Relaxed structures from a DFT study of Si2H6 adsorbed on bare θ-TaN(0001), ending in Ta

They can include metastable forms and reference structures, such as a clean host or a free molecule. Learned potentials proposed many of the starting structures, and made any amorphous part.

A slab (H6N36Si2Ta48), relaxed in r2SCAN+rVV10 with the first 36 atoms held:
92
Lattice="10.1499 0 0 -5.0749 8.79 0 0 0 30" pbc="T T F"
Ta 0 0 5
Ta 5.075 0 5
Ta 2.537 1.465 5
Ta 7.612 1.465 5
Ta 0 2.93 5
Ta 5.075 2.93 5
Ta -2.537 4.395 5
Ta 2.537 4.395 5
Ta 0 5.86 5
Ta 5.075 5.86 5
Ta -2.537 7.325 5
Ta 2.537 7.325 5
N 3.383 0 6.44
N 8.458 0 6.44
N 0.846 1.465 6.44
N 5.921 1.465 6.44
N -1.692 2.93 6.44
N 3.383 2.93 6.44
N 0.846 4.395 6.44
N 5.921 4.395 6.44
N -1.692 5.86 6.44
N 3.383 5.86 6.44
N -4.229 7.325 6.44
N 0.846 7.325 6.44
Ta 0 0 7.88
Ta 5.075 0 7.88
Ta 2.537 1.465 7.88
Ta 7.612 1.465 7.88
Ta 0 2.93 7.88
Ta 5.075 2.93 7.88
Ta -2.537 4.395 7.88
Ta 2.537 4.395 7.88
Ta 0 5.86 7.88
Ta 5.075 5.86 7.88
Ta -2.537 7.325 7.88
Ta 2.537 7.325 7.88
N 8.456 0 9.32
N 0.844 1.466 9.319
N 5.92 1.464 9.322
N 3.384 2.929 9.32
N 8.456 2.929 9.321
N 0.844 4.395 9.32
N 5.921 4.392 9.321
N -1.692 5.86 9.324
N 3.384 5.859 9.319
N -4.228 7.324 9.32
N 0.845 7.324 9.32
N -1.692 8.788 9.32
Ta 0.001 0.001 10.765
Ta 5.074 -0.001 10.771
Ta 2.536 1.462 10.765
Ta 7.612 1.463 10.769
Ta -0.004 2.931 10.766
Ta 5.073 2.929 10.769
Ta -2.538 4.395 10.773
Ta 2.537 4.396 10.765
Ta -0.001 5.861 10.769
Ta 5.078 5.857 10.766
Ta -2.536 7.324 10.769
Ta 2.536 7.322 10.765
N 3.384 0.004 12.179
N 0.847 1.471 12.181
N 5.917 1.459 12.196
N 3.366 2.928 12.181
N 8.464 2.908 12.185
N 0.85 4.384 12.178
N 5.899 4.389 12.185
N -1.682 5.877 12.198
N 3.387 5.864 12.181
N 0.849 7.328 12.179
N 5.909 7.323 12.178
N 3.39 8.774 12.181
Ta 2.513 1.491 13.645
Ta 0.031 2.928 13.645
Ta 2.532 4.385 13.647
Ta 7.605 4.381 13.618
Ta 5.058 5.885 13.645
Ta 2.572 7.317 13.645
Ta -0.008 8.776 13.643
Ta 5.068 8.78 13.647
Ta 7.627 1.432 13.685
Ta 5.039 2.926 13.685
Ta 0.05 5.858 13.683
Ta -2.565 7.367 13.683
H 7.428 1.437 15.582
H 5.142 2.761 15.582
Si 6.802 2.992 15.597
Si -1.721 5.808 15.591
H -0.062 6.107 15.57
H -2.296 7.391 15.571
H 6.886 3.138 17.07
H -1.798 5.675 17.065

A slab (H6N36Si2Ta48), relaxed in rev-vdW-DF2 with the first 36 atoms held:
92
Lattice="10.1844 0 0 -5.0922 8.8199 0 0 0 30.102" pbc="T T F"
Ta 0 0 5.017
Ta 5.092 0 5.017
Ta 2.546 1.47 5.017
Ta 7.638 1.47 5.017
Ta 0 2.94 5.017
Ta 5.092 2.94 5.017
Ta -2.546 4.41 5.017
Ta 2.546 4.41 5.017
Ta 0 5.88 5.017
Ta 5.092 5.88 5.017
Ta -2.546 7.35 5.017
Ta 2.546 7.35 5.017
N 3.394 0 6.462
N 8.487 0 6.462
N 0.849 1.47 6.462
N 5.941 1.47 6.462
N -1.698 2.94 6.462
N 3.395 2.94 6.462
N 0.849 4.41 6.462
N 5.941 4.41 6.462
N -1.698 5.88 6.462
N 3.394 5.88 6.462
N -4.243 7.35 6.462
N 0.849 7.35 6.462
Ta 0 0 7.907
Ta 5.092 0 7.907
Ta 2.546 1.47 7.907
Ta 7.638 1.47 7.907
Ta 0 2.94 7.907
Ta 5.092 2.94 7.907
Ta -2.546 4.41 7.907
Ta 2.546 4.41 7.907
Ta 0 5.88 7.907
Ta 5.092 5.88 7.907
Ta -2.546 7.35 7.907
Ta 2.546 7.35 7.907
N 3.394 -0.001 9.352
N 0.848 1.469 9.351
N 5.94 1.47 9.351
N -1.698 2.94 9.352
N 3.394 2.941 9.354
N 0.85 4.41 9.353
N 5.939 4.41 9.353
N -1.698 5.88 9.351
N 3.394 5.879 9.357
N 0.851 7.348 9.352
N 5.939 7.349 9.353
N 3.394 8.817 9.354
Ta -0.001 0 10.8
Ta 5.092 0 10.801
Ta 2.548 1.472 10.805
Ta 7.64 1.467 10.804
Ta 0 2.939 10.801
Ta 5.091 2.939 10.8
Ta 2.546 4.413 10.811
Ta 7.636 4.41 10.802
Ta 0.001 5.879 10.802
Ta 5.09 5.879 10.811
Ta -2.549 7.349 10.803
Ta 2.546 7.345 10.81
N 8.484 0 12.232
N 0.85 1.476 12.217
N 5.943 1.461 12.217
N -1.694 2.943 12.218
N 3.393 2.937 12.233
N 0.833 4.406 12.22
N 5.945 4.391 12.225
N -1.691 5.879 12.218
N -4.239 7.366 12.227
N 0.834 7.351 12.22
N -1.694 8.815 12.218
N 3.385 5.878 12.258
Ta 0.007 0.022 13.702
Ta 2.533 1.451 13.689
Ta 7.624 1.488 13.688
Ta -0.004 2.949 13.684
Ta 5.102 2.919 13.706
Ta -2.52 4.414 13.69
Ta 2.493 4.369 13.732
Ta -0.015 5.881 13.692
Ta 5.115 5.878 13.677
Ta -2.516 7.345 13.69
Ta 2.495 7.387 13.731
Ta -0.002 8.811 13.683
H 10.002 0.111 15.6
H 4.91 2.84 15.605
H 2.664 4.354 15.648
H 2.668 7.398 15.648
Si 4.345 4.428 15.659
Si 4.348 7.338 15.657
H 4.428 4.501 17.148
H 4.439 7.267 17.145

A slab (H6N36Si2Ta48), relaxed in vdW-DF2 with the first 36 atoms held:
92
Lattice="10.427 0 0 -5.2135 9.03 0 0 0 30.819" pbc="T T F"
Ta 0 0 5.137
Ta 5.214 0 5.137
Ta 2.606 1.505 5.137
Ta 7.82 1.505 5.137
Ta 0 3.01 5.137
Ta 5.214 3.01 5.137
Ta -2.606 4.515 5.137
Ta 2.606 4.515 5.137
Ta 0 6.02 5.137
Ta 5.213 6.02 5.137
Ta -2.606 7.525 5.137
Ta 2.606 7.525 5.137
N 3.475 0 6.616
N 8.689 0 6.616
N 0.869 1.505 6.616
N 6.083 1.505 6.616
N -1.738 3.01 6.616
N 3.475 3.01 6.616
N 0.869 4.515 6.616
N 6.083 4.515 6.616
N -1.738 6.02 6.616
N 3.475 6.02 6.616
N -4.345 7.525 6.616
N 0.869 7.525 6.616
Ta 0 0 8.095
Ta 5.214 0 8.095
Ta 2.606 1.505 8.095
Ta 7.82 1.505 8.095
Ta 0 3.01 8.095
Ta 5.214 3.01 8.095
Ta -2.606 4.515 8.095
Ta 2.606 4.515 8.095
Ta 0 6.02 8.095
Ta 5.213 6.02 8.095
Ta -2.606 7.525 8.095
Ta 2.606 7.525 8.095
N 0.868 1.503 9.572
N 6.081 1.506 9.572
N -1.739 3.01 9.573
N 3.475 3.011 9.576
N 0.871 4.515 9.575
N 6.08 4.515 9.575
N -1.738 6.019 9.572
N 3.476 6.019 9.58
N 0.871 7.523 9.574
N 6.08 7.524 9.576
N -1.738 9.029 9.573
N 3.475 9.027 9.576
Ta 5.214 0.001 11.057
Ta 2.609 1.507 11.061
Ta 7.822 1.503 11.061
Ta 0 3.008 11.057
Ta 5.211 3.011 11.06
Ta 2.609 4.519 11.072
Ta 7.817 4.516 11.059
Ta 0.003 6.019 11.059
Ta 5.21 6.019 11.073
Ta -2.61 7.524 11.059
Ta 2.609 7.52 11.072
Ta 5.212 9.028 11.059
N 0.867 1.504 12.499
N 6.081 1.502 12.499
N -1.734 3.015 12.496
N 3.473 3.008 12.519
N 0.86 4.508 12.504
N 6.082 4.495 12.515
N -1.73 6.019 12.498
N 3.469 6.018 12.549
N -4.345 7.541 12.517
N 0.861 7.529 12.504
N -1.734 9.023 12.495
N 3.473 9.029 12.517
Ta 0.014 0.03 14.045
Ta 2.59 1.481 14.011
Ta 7.801 1.528 14.01
Ta -0.004 3.022 14.01
Ta 5.229 2.98 14.049
Ta -2.574 4.52 14.015
Ta -0.019 6.02 14.02
Ta 5.238 6.018 14.027
Ta -2.569 7.518 14.016
Ta -0.004 9.018 14.009
Ta 2.541 4.467 14.079
Ta 2.544 7.57 14.078
H 10.223 0.045 15.966
H 5.001 2.971 15.971
H 2.804 4.437 16.012
Si 4.461 4.532 16.029
Si 4.463 7.513 16.026
H 2.806 7.597 16.011
H 4.561 4.625 17.505
H 4.567 7.422 17.502

A slab (H6N36Si2Ta48), relaxed in RPBE with the first 36 atoms held:
92
Lattice="10.2676 0 0 -5.1338 8.892 0 0 0 30.348" pbc="T T F"
Ta 0 0 5.058
Ta 5.134 0 5.058
Ta 2.566 1.482 5.058
Ta 7.7 1.482 5.058
Ta 0 2.964 5.058
Ta 5.134 2.964 5.058
Ta -2.566 4.446 5.058
Ta 2.566 4.446 5.058
Ta 0 5.928 5.058
Ta 5.134 5.928 5.058
Ta -2.566 7.41 5.058
Ta 2.566 7.41 5.058
N 3.422 0 6.515
N 8.556 0 6.515
N 0.856 1.482 6.515
N 5.99 1.482 6.515
N -1.712 2.964 6.515
N 3.422 2.964 6.515
N 0.856 4.446 6.515
N 5.99 4.446 6.515
N -1.712 5.928 6.515
N 3.422 5.928 6.515
N -4.278 7.41 6.515
N 0.856 7.41 6.515
Ta 0 0 7.971
Ta 5.134 0 7.971
Ta 2.566 1.482 7.971
Ta 7.7 1.482 7.971
Ta 0 2.964 7.971
Ta 5.134 2.964 7.971
Ta -2.566 4.446 7.971
Ta 2.566 4.446 7.971
Ta 0 5.928 7.971
Ta 5.134 5.928 7.971
Ta -2.566 7.41 7.971
Ta 2.566 7.41 7.971
N 0.855 1.48 9.427
N 5.988 1.482 9.427
N 3.422 2.965 9.43
N 8.556 2.963 9.428
N 0.857 4.446 9.429
N 5.987 4.446 9.429
N -1.712 5.927 9.427
N 3.422 5.927 9.433
N 0.857 7.408 9.429
N 5.987 7.409 9.429
N -1.712 8.891 9.428
N 3.422 8.889 9.43
Ta -0.001 0 10.888
Ta 5.133 0 10.889
Ta 2.569 1.483 10.893
Ta 7.703 1.48 10.892
Ta 0 2.962 10.889
Ta 5.133 2.963 10.889
Ta 2.567 4.449 10.899
Ta 7.699 4.446 10.89
Ta 0.002 5.927 10.89
Ta 5.131 5.928 10.899
Ta -2.569 7.409 10.89
Ta 2.567 7.405 10.899
N 8.553 0 12.331
N 0.857 1.486 12.316
N 5.991 1.475 12.316
N -1.708 2.968 12.316
N 3.42 2.96 12.332
N 0.84 4.441 12.319
N 5.995 4.427 12.323
N -1.703 5.927 12.316
N -4.273 7.424 12.326
N 0.842 7.412 12.319
N -1.708 8.886 12.316
N 3.414 5.926 12.356
Ta 0.007 0.017 13.815
Ta 2.551 1.461 13.798
Ta 7.684 1.503 13.797
Ta 5.141 2.947 13.82
Ta -0.002 2.974 13.794
Ta 2.514 4.404 13.847
Ta -2.538 4.452 13.8
Ta -0.014 5.929 13.803
Ta 5.157 5.925 13.789
Ta -2.534 7.402 13.801
Ta 2.517 7.447 13.846
Ta -0.001 8.883 13.794
H 10.133 0.088 15.725
H 4.991 2.883 15.731
H 2.68 4.402 15.773
Si 4.369 4.46 15.777
H 2.685 7.449 15.773
Si 4.373 7.401 15.774
H 4.447 4.525 17.27
H 4.457 7.338 17.266

A slab (H6N36Si2Ta48), relaxed in rev-vdW-DF2 with the first 36 atoms held:
92
Lattice="10.1844 0 0 -5.0922 8.8199 0 0 0 30.102" pbc="T T F"
Ta 0 0 5.017
Ta 5.092 0 5.017
Ta 2.546 1.47 5.017
Ta 7.638 1.47 5.017
Ta 0 2.94 5.017
Ta 5.092 2.94 5.017
Ta -2.546 4.41 5.017
Ta 2.546 4.41 5.017
Ta 0 5.88 5.017
Ta 5.092 5.88 5.017
Ta -2.546 7.35 5.017
Ta 2.546 7.35 5.017
N 3.394 0 6.462
N 8.487 0 6.462
N 0.849 1.47 6.462
N 5.941 1.47 6.462
N -1.698 2.94 6.462
N 3.395 2.94 6.462
N 0.849 4.41 6.462
N 5.941 4.41 6.462
N -1.698 5.88 6.462
N 3.394 5.88 6.462
N -4.243 7.35 6.462
N 0.849 7.35 6.462
Ta 0 0 7.907
Ta 5.092 0 7.907
Ta 2.546 1.47 7.907
Ta 7.638 1.47 7.907
Ta 0 2.94 7.907
Ta 5.092 2.94 7.907
Ta -2.546 4.41 7.907
Ta 2.546 4.41 7.907
Ta 0 5.88 7.907
Ta 5.092 5.88 7.907
Ta -2.546 7.35 7.907
Ta 2.546 7.35 7.907
N 8.486 0.001 9.353
N 0.847 1.471 9.351
N 5.94 1.469 9.354
N 3.396 2.939 9.353
N 8.485 2.939 9.353
N 0.847 4.411 9.352
N 5.941 4.408 9.353
N -1.698 5.88 9.356
N 3.396 5.879 9.351
N -4.242 7.349 9.352
N 0.848 7.349 9.352
N -1.698 8.819 9.352
Ta 0.002 0.001 10.802
Ta 5.092 0 10.807
Ta 2.544 1.468 10.801
Ta 7.638 1.468 10.805
Ta -0.004 2.942 10.803
Ta 5.091 2.939 10.805
Ta -2.546 4.41 10.809
Ta 2.546 4.412 10.802
Ta -0.001 5.881 10.805
Ta 5.096 5.877 10.803
Ta -2.545 7.35 10.805
Ta 2.546 7.347 10.801
N 3.395 0.005 12.219
N 0.849 1.475 12.221
N 5.938 1.465 12.238
N 3.38 2.938 12.221
N 8.492 2.916 12.227
N 0.852 4.401 12.22
N 5.918 4.402 12.227
N -1.687 5.898 12.24
N 3.399 5.883 12.221
N 5.932 7.348 12.22
N 0.853 7.352 12.219
N 3.401 8.806 12.221
Ta 7.654 1.436 13.727
Ta 2.526 1.49 13.685
Ta 0.029 2.933 13.688
Ta 5.056 2.936 13.727
Ta 2.542 4.4 13.692
Ta 7.632 4.4 13.66
Ta 0.053 5.88 13.726
Ta 5.072 5.901 13.688
Ta 2.574 7.343 13.685
Ta -2.572 7.396 13.726
Ta -0.006 8.808 13.682
Ta 5.086 8.811 13.692
H 7.452 1.455 15.639
H 5.173 2.771 15.639
Si -1.732 5.818 15.644
H -0.066 6.113 15.626
H -2.309 7.409 15.626
Si 6.835 3.017 15.654
H 6.923 3.173 17.136
H -1.813 5.682 17.127

A slab (H6N36Si2Ta48), relaxed in vdW-DF2 with the first 36 atoms held:
92
Lattice="10.427 0 0 -5.2135 9.03 0 0 0 30.819" pbc="T T F"
Ta 0 0 5.137
Ta 5.214 0 5.137
Ta 2.606 1.505 5.137
Ta 7.82 1.505 5.137
Ta 0 3.01 5.137
Ta 5.214 3.01 5.137
Ta -2.606 4.515 5.137
Ta 2.606 4.515 5.137
Ta 0 6.02 5.137
Ta 5.213 6.02 5.137
Ta -2.606 7.525 5.137
Ta 2.606 7.525 5.137
N 3.475 0 6.616
N 8.689 0 6.616
N 0.869 1.505 6.616
N 6.083 1.505 6.616
N -1.738 3.01 6.616
N 3.475 3.01 6.616
N 0.869 4.515 6.616
N 6.083 4.515 6.616
N -1.738 6.02 6.616
N 3.475 6.02 6.616
N -4.345 7.525 6.616
N 0.869 7.525 6.616
Ta 0 0 8.095
Ta 5.214 0 8.095
Ta 2.606 1.505 8.095
Ta 7.82 1.505 8.095
Ta 0 3.01 8.095
Ta 5.214 3.01 8.095
Ta -2.606 4.515 8.095
Ta 2.606 4.515 8.095
Ta 0 6.02 8.095
Ta 5.213 6.02 8.095
Ta -2.606 7.525 8.095
Ta 2.606 7.525 8.095
N 8.687 0.001 9.574
N 0.867 1.506 9.572
N 6.082 1.504 9.577
N 3.477 3.009 9.574
N 8.687 3.009 9.576
N 0.867 4.516 9.573
N 6.083 4.513 9.575
N -1.738 6.019 9.579
N 3.477 6.019 9.572
N -4.343 7.524 9.573
N 0.868 7.523 9.573
N -1.739 9.028 9.573
Ta 0.001 0.002 11.058
Ta 2.606 1.503 11.058
Ta 7.818 1.505 11.065
Ta -0.006 3.013 11.06
Ta 5.214 3.008 11.065
Ta -2.607 4.514 11.072
Ta 2.608 4.517 11.058
Ta -0.003 6.02 11.065
Ta 5.219 6.017 11.06
Ta -2.606 7.523 11.065
Ta 2.605 7.523 11.058
Ta -0.001 9.028 11.064
N 3.471 0 12.501
N 0.871 1.513 12.499
N 6.079 1.499 12.521
N 3.466 3.008 12.506
N 8.69 2.986 12.516
N 0.872 4.509 12.503
N 6.061 4.504 12.516
N -1.73 6.033 12.531
N 3.481 6.026 12.499
N 0.871 7.522 12.501
N 6.076 7.525 12.503
N 3.479 9.021 12.506
Ta 2.586 1.526 14.012
Ta 0.041 2.995 14.011
Ta 2.6 4.503 14.018
Ta 7.811 4.5 14.011
Ta 5.18 6.048 14.011
Ta 2.635 7.518 14.012
Ta -0.005 9.022 14.002
Ta 5.207 9.019 14.018
Ta 7.848 1.465 14.072
Ta 5.165 3.015 14.073
Ta 0.061 6.019 14.072
Ta -2.638 7.578 14.072
H 7.579 1.541 15.999
H 5.366 2.816 15.999
Si 6.998 3.091 16.025
Si -1.774 5.958 16.017
H -0.137 6.234 15.996
H -2.353 7.514 15.996
H 7.092 3.252 17.497
H -1.867 5.796 17.488

A slab (H6N36Si2Ta48), relaxed in RPBE with the first 36 atoms held:
92
Lattice="10.2676 0 0 -5.1338 8.892 0 0 0 30.348" pbc="T T F"
Ta 0 0 5.058
Ta 5.134 0 5.058
Ta 2.566 1.482 5.058
Ta 7.7 1.482 5.058
Ta 0 2.964 5.058
Ta 5.134 2.964 5.058
Ta -2.566 4.446 5.058
Ta 2.566 4.446 5.058
Ta 0 5.928 5.058
Ta 5.134 5.928 5.058
Ta -2.566 7.41 5.058
Ta 2.566 7.41 5.058
N 3.422 0 6.515
N 8.556 0 6.515
N 0.856 1.482 6.515
N 5.99 1.482 6.515
N -1.712 2.964 6.515
N 3.422 2.964 6.515
N 0.856 4.446 6.515
N 5.99 4.446 6.515
N -1.712 5.928 6.515
N 3.422 5.928 6.515
N -4.278 7.41 6.515
N 0.856 7.41 6.515
Ta 0 0 7.971
Ta 5.134 0 7.971
Ta 2.566 1.482 7.971
Ta 7.7 1.482 7.971
Ta 0 2.964 7.971
Ta 5.134 2.964 7.971
Ta -2.566 4.446 7.971
Ta 2.566 4.446 7.971
Ta 0 5.928 7.971
Ta 5.134 5.928 7.971
Ta -2.566 7.41 7.971
Ta 2.566 7.41 7.971
N 8.554 0.001 9.429
N 0.854 1.482 9.427
N 5.989 1.481 9.431
N 3.424 2.963 9.429
N 8.554 2.963 9.429
N 0.854 4.446 9.428
N 5.989 4.443 9.429
N -1.711 5.927 9.432
N 3.424 5.927 9.427
N -4.277 7.409 9.428
N 0.854 7.409 9.428
N -1.712 8.89 9.428
Ta 0.001 0.001 10.889
Ta 5.133 -0.001 10.895
Ta 2.565 1.479 10.889
Ta 7.7 1.48 10.894
Ta -0.004 2.965 10.891
Ta 5.133 2.963 10.894
Ta -2.567 4.445 10.898
Ta 2.567 4.448 10.889
Ta -0.001 5.928 10.893
Ta 5.137 5.925 10.891
Ta -2.566 7.409 10.893
Ta 2.565 7.407 10.889
N 3.423 0.003 12.318
N 0.857 1.488 12.319
N 5.986 1.476 12.336
N 8.562 2.941 12.326
N 3.406 2.962 12.32
N 0.86 4.435 12.318
N 5.967 4.439 12.326
N -1.702 5.944 12.338
N 3.427 5.933 12.319
N 0.858 7.412 12.318
N 5.978 7.409 12.318
N 3.429 8.877 12.32
Ta 7.717 1.448 13.839
Ta 2.544 1.504 13.796
Ta 0.033 2.957 13.798
Ta 5.096 2.961 13.839
Ta 2.562 4.435 13.801
Ta 7.694 4.434 13.776
Ta 0.051 5.926 13.839
Ta 5.112 5.954 13.798
Ta 2.597 7.402 13.796
Ta -2.594 7.453 13.839
Ta -0.008 8.879 13.793
Ta 5.127 8.882 13.801
H -0.066 6.151 15.749
H -2.341 7.464 15.75
H 7.515 1.463 15.757
H 5.21 2.794 15.757
Si 6.883 3.03 15.771
Si -1.743 5.873 15.764
H 6.961 3.165 17.259
H -1.817 5.744 17.252
